Relaxed structures: Li2CaAg2As2

A uniaxial stress strained Li2CaAg2As2 along [0001]. Positive strain is tensile. Indices refer to the conventional cell of the ordered crystal (R-3m). The atoms and the rest of the lattice relaxed, so that the only stress is the imposed one.

Li2CaAg2As2 (R-3m), relaxed in PBEsol (VASP):
{"group": "R-3m", "cell": {"a": 4.39, "c": 22.841}, "sites": [["Ag", "6c", 0, 0, 0.4328], ["As", "6c", 0, 0, 0.2548], ["Ca", "3a", 0, 0, 0], ["Li", "6c", 0, 0, 0.1405]]}

Li2CaAg2As2 (R-3m), relaxed in mBEEF (VASP):
{"group": "R-3m", "cell": {"a": 4.422, "c": 23.262}, "sites": [["Ag", "6c", 0, 0, 0.4307], ["As", "6c", 0, 0, 0.2512], ["Ca", "3a", 0, 0, 0], ["Li", "6c", 0, 0, 0.1389]]}

Li2CaAg2As2 (R-3m), -0.75% uniaxial strain along [0001], relaxed in r2SCAN (VASP):
{"group": "R-3m", "cell": {"a": 4.449, "c": 22.895}, "sites": [["Ag", "6c", 0, 0, 0.4315], ["As", "6c", 0, 0, 0.2532], ["Ca", "3a", 0, 0, 0], ["Li", "6c", 0, 0, 0.1393]]}

Li2CaAg2As2 (R-3m), -0.75% uniaxial strain along [0001], relaxed in PBEsol (VASP):
{"group": "R-3m", "cell": {"a": 4.394, "c": 22.67}, "sites": [["Ag", "6c", 0, 0, 0.4327], ["As", "6c", 0, 0, 0.2551], ["Ca", "3a", 0, 0, 0], ["Li", "6c", 0, 0, 0.1404]]}

Li2CaAg2As2 (R-3m), -0.75% uniaxial strain along [0001], relaxed in mBEEF (VASP):
{"group": "R-3m", "cell": {"a": 4.424, "c": 23.094}, "sites": [["Ag", "6c", 0, 0, 0.4312], ["As", "6c", 0, 0, 0.2515], ["Ca", "3a", 0, 0, 0], ["Li", "6c", 0, 0, 0.1394]]}

Li2CaAg2As2 (R-3m), +0.75% uniaxial strain along [0001], relaxed in r2SCAN (VASP):
{"group": "R-3m", "cell": {"a": 4.443, "c": 23.241}, "sites": [["Ag", "6c", 0, 0, 0.4312], ["As", "6c", 0, 0, 0.2528], ["Ca", "3a", 0, 0, 0], ["Li", "6c", 0, 0, 0.139]]}

Li2CaAg2As2 (R-3m), +0.75% uniaxial strain along [0001], relaxed in PBEsol (VASP):
{"group": "R-3m", "cell": {"a": 4.387, "c": 23.012}, "sites": [["Ag", "6c", 0, 0, 0.4328], ["As", "6c", 0, 0, 0.2546], ["Ca", "3a", 0, 0, 0], ["Li", "6c", 0, 0, 0.1405]]}

Li2CaAg2As2 (R-3m), +0.75% uniaxial strain along [0001], relaxed in mBEEF (VASP):
{"group": "R-3m", "cell": {"a": 4.419, "c": 23.443}, "sites": [["Ag", "6c", 0, 0, 0.4305], ["As", "6c", 0, 0, 0.251], ["Ca", "3a", 0, 0, 0], ["Li", "6c", 0, 0, 0.1391]]}

Li2CaAg2As2 (R-3m), +1.5% uniaxial strain along [0001], relaxed in r2SCAN (VASP):
{"group": "R-3m", "cell": {"a": 4.44, "c": 23.414}, "sites": [["Ag", "6c", 0, 0, 0.431], ["As", "6c", 0, 0, 0.2526], ["Ca", "3a", 0, 0, 0], ["Li", "6c", 0, 0, 0.1391]]}

Li2CaAg2As2 (R-3m), +1.5% uniaxial strain along [0001], relaxed in PBEsol (VASP):
{"group": "R-3m", "cell": {"a": 4.383, "c": 23.184}, "sites": [["Ag", "6c", 0, 0, 0.4327], ["As", "6c", 0, 0, 0.2544], ["Ca", "3a", 0, 0, 0], ["Li", "6c", 0, 0, 0.1406]]}

Li2CaAg2As2 (R-3m), +1.5% uniaxial strain along [0001], relaxed in mBEEF (VASP):
{"group": "R-3m", "cell": {"a": 4.417, "c": 23.617}, "sites": [["Ag", "6c", 0, 0, 0.4299], ["As", "6c", 0, 0, 0.251], ["Ca", "3a", 0, 0, 0], ["Li", "6c", 0, 0, 0.139]]}

Li2CaAg2As2 (R-3m), +1.5% uniaxial strain along [0001], other dimensions held, relaxed in r2SCAN (VASP):
{"group": "R-3m", "cell": {"a": 4.445, "c": 23.414}, "sites": [["Ag", "6c", 0, 0, 0.4308], ["As", "6c", 0, 0, 0.2526], ["Ca", "3a", 0, 0, 0], ["Li", "6c", 0, 0, 0.139]]}

Li2CaAg2As2 (R-3m), +1.5% uniaxial strain along [0001], other dimensions held, relaxed in PBEsol (VASP):
{"group": "R-3m", "cell": {"a": 4.39, "c": 23.184}, "sites": [["Ag", "6c", 0, 0, 0.4327], ["As", "6c", 0, 0, 0.2544], ["Ca", "3a", 0, 0, 0], ["Li", "6c", 0, 0, 0.1405]]}

Li2CaAg2As2 (R-3m), +1.5% uniaxial strain along [0001], other dimensions held, relaxed in mBEEF (VASP):
{"group": "R-3m", "cell": {"a": 4.422, "c": 23.617}, "sites": [["Ag", "6c", 0, 0, 0.4297], ["As", "6c", 0, 0, 0.2509], ["Ca", "3a", 0, 0, 0], ["Li", "6c", 0, 0, 0.139]]}
